Relaxed structures from a DFT study of these cases:
- W (Im-3m)
- pseudomorphic W on TiN(111), with a full layer of O in the places of the next N

They can include metastable forms and reference structures, such as a clean host or a free molecule. Learned potentials proposed many of the starting structures, and made any amorphous part.

Whole layers (N3O2Ti4W, net moment 0.8 μB), relaxed in r2SCAN+rVV10 with the first 4 atoms held:
10
Lattice="2.5869 -1.4935 0 0 2.9871 0 0 0 31.2" pbc="T T F"
O 0 0 2
Ti 1.725 0 2.95
N 0.862 1.494 4.17
Ti 0 0 5.389
N 1.725 0 6.62
Ti 0.862 1.494 7.861
N 0 0 9.076
Ti 1.725 0 10.173
O 0.862 1.494 11.558
W 0 0 12.958

Whole layers (N3O2Ti4W), relaxed in r2SCAN+rVV10 with the first 4 atoms held:
10
Lattice="2.5869 -1.4935 0 0 2.9871 0 0 0 31.2" pbc="T T F"
O 0 0 2
Ti 1.725 0 2.95
N 0.862 1.494 4.17
Ti 0 0 5.389
N 1.725 0 6.615
Ti 0.862 1.494 7.853
N 0 0 9.057
Ti 1.725 0 10.215
O 0.862 1.494 11.368
W 0.862 1.494 13.321

Whole layers (N3O2Ti4W), relaxed in r2SCAN+rVV10 with the first 4 atoms held:
10
Lattice="2.5869 -1.4935 0 0 2.9871 0 0 0 31.2" pbc="T T F"
O 0 0 2
Ti 1.725 0 2.95
N 0.862 1.494 4.17
Ti 0 0 5.389
N 1.725 0 6.612
Ti 0.862 1.494 7.827
N 0 0 9.051
Ti 1.725 0 10.187
O 0.863 1.494 11.497
W 1.725 0 12.895

Whole layers (N3O2Ti4W), relaxed in PBEsol with the first 4 atoms held:
10
Lattice="2.5869 -1.4935 0 0 2.9871 0 0 0 31.2" pbc="T T F"
O 0 0 2
Ti 1.725 0 2.95
N 0.862 1.494 4.17
Ti 0 0 5.389
N 1.725 0 6.603
Ti 0.862 1.494 7.831
N 0 0 9.024
Ti 1.725 0 10.168
O 0.862 1.494 11.332
W 0.862 1.494 13.267

Whole layers (N3O2Ti4W), relaxed in rev-vdW-DF2 with the first 4 atoms held:
10
Lattice="2.5869 -1.4935 0 0 2.9871 0 0 0 31.2" pbc="T T F"
O 0 0 2
Ti 1.725 0 2.95
N 0.862 1.494 4.17
Ti 0 0 5.389
N 1.725 0 6.621
Ti 0.862 1.494 7.86
N 0 0 9.066
Ti 1.725 0 10.224
O 0.862 1.494 11.405
W 0.862 1.494 13.359

Whole layers (N3O2Ti4W), relaxed in RPBE with the first 4 atoms held:
10
Lattice="2.5869 -1.4935 0 0 2.9871 0 0 0 31.2" pbc="T T F"
O 0 0 2
Ti 1.725 0 2.95
N 0.862 1.494 4.17
Ti 0 0 5.389
N 1.725 0 6.652
Ti 0.862 1.494 7.909
N 0 0 9.137
Ti 1.725 0 10.308
O 0.862 1.494 11.529
W 0.862 1.494 13.498

Whole layers (N3O2Ti4W2), relaxed in r2SCAN+rVV10 with the first 4 atoms held:
11
Lattice="2.5869 -1.4935 0 0 2.9871 0 0 0 31.2" pbc="T T F"
O 0 0 2
Ti 1.725 0 2.95
N 0.862 1.494 4.17
Ti 0 0 5.389
N 1.725 0 6.614
Ti 0.862 1.494 7.834
N 0 0 9.055
Ti 1.725 0 10.243
O 0.862 1.494 11.31
W 0.862 1.494 13.444
W 1.725 0 15.242

Whole layers (N3O2Ti4W2), relaxed in r2SCAN+rVV10 with the first 4 atoms held:
11
Lattice="2.5869 -1.4935 0 0 2.9871 0 0 0 31.2" pbc="T T F"
O 0 0 2
Ti 1.725 0 2.95
N 0.862 1.494 4.17
Ti 0 0 5.389
N 1.725 0 6.612
Ti 0.862 1.494 7.835
N 0 0 9.059
Ti 1.724 0 10.237
O 0.862 1.494 11.323
W 0.863 1.492 13.448
W 0.003 2.982 15.237

Whole layers (N3O2Ti4W2), relaxed in r2SCAN+rVV10 with the first 4 atoms held:
11
Lattice="2.5869 -1.4935 0 0 2.9871 0 0 0 31.2" pbc="T T F"
O 0 0 2
Ti 1.725 0 2.95
N 0.862 1.494 4.17
Ti 0 0 5.389
N 1.725 0.001 6.612
Ti 0.864 1.495 7.837
N 0.001 0 9.059
Ti 1.724 0 10.241
O 0.863 1.494 11.312
W 0.876 1.512 13.47
W 2.17 0.765 15.442

Whole layers (N3O2Ti4W2, net moment 0.8 μB), relaxed in r2SCAN+rVV10 with the first 4 atoms held:
11
Lattice="2.5869 -1.4935 0 0 2.9871 0 0 0 31.2" pbc="T T F"
O 0 0 2
Ti 1.725 0 2.95
N 0.862 1.494 4.17
Ti 0 0 5.389
N 1.725 0 6.617
Ti 0.863 1.493 7.859
N 0 0 9.067
Ti 1.725 0 10.188
O 0.863 1.493 11.47
W 0.007 2.978 13.099
W 0.866 1.489 14.955

Whole layers (N3O2Ti4W2), relaxed in r2SCAN+rVV10 with the first 4 atoms held:
11
Lattice="2.5869 -1.4935 0 0 2.9871 0 0 0 31.2" pbc="T T F"
O 0 0 2
Ti 1.725 0 2.95
N 0.862 1.494 4.17
Ti 0 0 5.389
N 1.723 0 6.612
Ti 0.859 1.494 7.837
N 2.585 1.494 9.059
Ti 1.723 0 10.241
O 0.859 1.494 11.312
W 0.836 1.493 13.47
W 0.839 0 15.442

Whole layers (N3O2Ti4W2), relaxed in r2SCAN+rVV10 with the first 4 atoms held:
11
Lattice="2.5869 -1.4935 0 0 2.9871 0 0 0 31.2" pbc="T T F"
O 0 0 2
Ti 1.725 0 2.95
N 0.862 1.494 4.17
Ti 0 0 5.389
N 1.725 -0.001 6.612
Ti 0.863 1.492 7.837
N 0 0 9.059
Ti 1.725 0 10.241
O 0.863 1.493 11.312
W 0.874 1.473 13.47
W 2.167 -0.767 15.442

Whole layers (N3O2Ti4W2), relaxed in PBEsol with the first 4 atoms held:
11
Lattice="2.5869 -1.4935 0 0 2.9871 0 0 0 31.2" pbc="T T F"
O 0 0 2
Ti 1.725 0 2.95
N 0.862 1.494 4.17
Ti 0 0 5.389
N 1.725 -0.001 6.598
Ti 0.864 1.491 7.816
N 0 2.986 9.026
Ti 1.725 -0.001 10.194
O 0.863 1.493 11.273
W 0.878 1.466 13.405
W 2.17 -0.772 15.373

Whole layers (N3O2Ti4W2), relaxed in rev-vdW-DF2 with the first 4 atoms held:
11
Lattice="2.5869 -1.4935 0 0 2.9871 0 0 0 31.2" pbc="T T F"
O 0 0 2
Ti 1.725 0 2.95
N 0.862 1.494 4.17
Ti 0 0 5.389
N 1.725 -0.001 6.617
Ti 0.863 1.492 7.846
N 2.586 1.493 9.068
Ti 1.724 -0.001 10.25
O 0.861 1.493 11.344
W 0.872 1.471 13.499
W 2.163 -0.766 15.486

Whole layers (N3O2Ti4W2), relaxed in RPBE with the first 4 atoms held:
11
Lattice="2.5869 -1.4935 0 0 2.9871 0 0 0 31.2" pbc="T T F"
O 0 0 2
Ti 1.725 0 2.95
N 0.862 1.494 4.17
Ti 0 0 5.389
N 1.725 0 6.646
Ti 0.863 1.492 7.896
N 0 0 9.137
Ti 1.725 0 10.335
O 0.862 1.494 11.454
W 0.871 1.478 13.653
W 2.164 -0.762 15.662

Whole layers (N3O2Ti4W3), relaxed in r2SCAN+rVV10 with the first 4 atoms held:
12
Lattice="2.5869 -1.4935 0 0 2.9871 0 0 0 31.2" pbc="T T F"
O 0 0 2
Ti 1.725 0 2.95
N 0.862 1.494 4.17
Ti 0 0 5.389
N 1.724 -0.001 6.613
Ti 0.861 1.492 7.837
N 2.586 1.493 9.058
Ti 1.726 -0.002 10.234
O 0.86 1.493 11.319
W 0.867 1.478 13.407
W 2.16 -0.758 15.583
W 0.868 -0.015 17.658

Whole layers (N3O2Ti4W3), relaxed in r2SCAN+rVV10 with the first 4 atoms held:
12
Lattice="2.5869 -1.4935 0 0 2.9871 0 0 0 31.2" pbc="T T F"
O 0 0 2
Ti 1.725 0 2.95
N 0.862 1.494 4.17
Ti 0 0 5.389
N 1.724 0 6.613
Ti 0.862 1.495 7.836
N 0 0.001 9.058
Ti 1.722 -0.001 10.234
O 0.863 1.495 11.319
W 0.848 1.498 13.406
W 0.853 0.003 15.583
W 2.142 0.75 17.658

Whole layers (N3O2Ti4W3), relaxed in r2SCAN+rVV10 with the first 4 atoms held:
12
Lattice="2.5869 -1.4935 0 0 2.9871 0 0 0 31.2" pbc="T T F"
O 0 0 2
Ti 1.725 0 2.95
N 0.862 1.494 4.17
Ti 0 0 5.389
N 1.725 0 6.613
Ti 0.862 1.493 7.838
N 2.586 1.493 9.059
Ti 1.726 0.002 10.231
O 0.862 1.493 11.324
W 0.867 1.503 13.4
W 2.165 0.764 15.588
W 0.872 1.513 17.658

Whole layers (N3O2Ti4W3), relaxed in r2SCAN+rVV10 with the first 4 atoms held:
12
Lattice="2.5869 -1.4935 0 0 2.9871 0 0 0 31.2" pbc="T T F"
O 0 0 2
Ti 1.725 0 2.95
N 0.862 1.494 4.17
Ti 0 0 5.389
N 1.725 0 6.613
Ti 0.862 1.494 7.838
N 0 0 9.058
Ti 1.726 -0.003 10.231
O 0.862 1.493 11.324
W 0.868 1.484 13.4
W 2.166 -0.764 15.588
W 0.874 1.474 17.658

Whole layers (N3O2Ti4W3), relaxed in r2SCAN+rVV10 with the first 4 atoms held:
12
Lattice="2.5869 -1.4935 0 0 2.9871 0 0 0 31.2" pbc="T T F"
O 0 0 2
Ti 1.725 0 2.95
N 0.862 1.494 4.17
Ti 0 0 5.389
N 1.724 0 6.621
Ti 0.861 1.493 7.864
N 2.585 1.494 9.076
Ti 1.723 0 10.178
O 0.861 1.496 11.534
W 2.58 1.485 12.992
W 0.837 1.454 15.14
W 2.061 0.588 17.218

Whole layers (N3O2Ti4W3), relaxed in r2SCAN+rVV10 with the first 4 atoms held:
12
Lattice="2.5869 -1.4935 0 0 2.9871 0 0 0 31.2" pbc="T T F"
O 0 0 2
Ti 1.725 0 2.95
N 0.862 1.494 4.17
Ti 0 0 5.389
N 1.725 0 6.621
Ti 0.862 1.494 7.864
N 2.586 -1.493 9.076
Ti 1.724 0 10.178
O 0.863 1.493 11.534
W 2.582 -1.485 12.993
W 0.841 1.531 15.141
W 2.066 -0.59 17.22

Whole layers (N3O2Ti4W3), relaxed in PBEsol with the first 4 atoms held:
12
Lattice="2.5869 -1.4935 0 0 2.9871 0 0 0 31.2" pbc="T T F"
O 0 0 2
Ti 1.725 0 2.95
N 0.862 1.494 4.17
Ti 0 0 5.389
N 1.724 0 6.6
Ti 0.862 1.494 7.817
N 2.586 -1.492 9.026
Ti 1.726 -0.002 10.184
O 0.862 1.495 11.287
W 0.867 1.485 13.341
W 2.169 -0.77 15.522
W 0.879 1.464 17.58

Whole layers (N3O2Ti4W3), relaxed in rev-vdW-DF2 with the first 4 atoms held:
12
Lattice="2.5869 -1.4935 0 0 2.9871 0 0 0 31.2" pbc="T T F"
O 0 0 2
Ti 1.725 0 2.95
N 0.862 1.494 4.17
Ti 0 0 5.389
N 1.724 0 6.618
Ti 0.862 1.494 7.848
N 2.586 -1.493 9.068
Ti 1.726 -0.002 10.24
O 0.862 1.495 11.359
W 0.867 1.485 13.436
W 2.17 -0.771 15.634
W 0.881 1.461 17.717

Whole layers (N3O2Ti4W3), relaxed in RPBE with the first 4 atoms held:
12
Lattice="2.5869 -1.4935 0 0 2.9871 0 0 0 31.2" pbc="T T F"
O 0 0 2
Ti 1.725 0 2.95
N 0.862 1.494 4.17
Ti 0 0 5.389
N 1.724 0 6.648
Ti 0.862 1.494 7.897
N 0 0 9.138
Ti 1.727 -0.004 10.325
O 0.862 1.494 11.474
W 0.867 1.485 13.583
W 2.172 -0.774 15.807
W 0.883 1.459 17.921
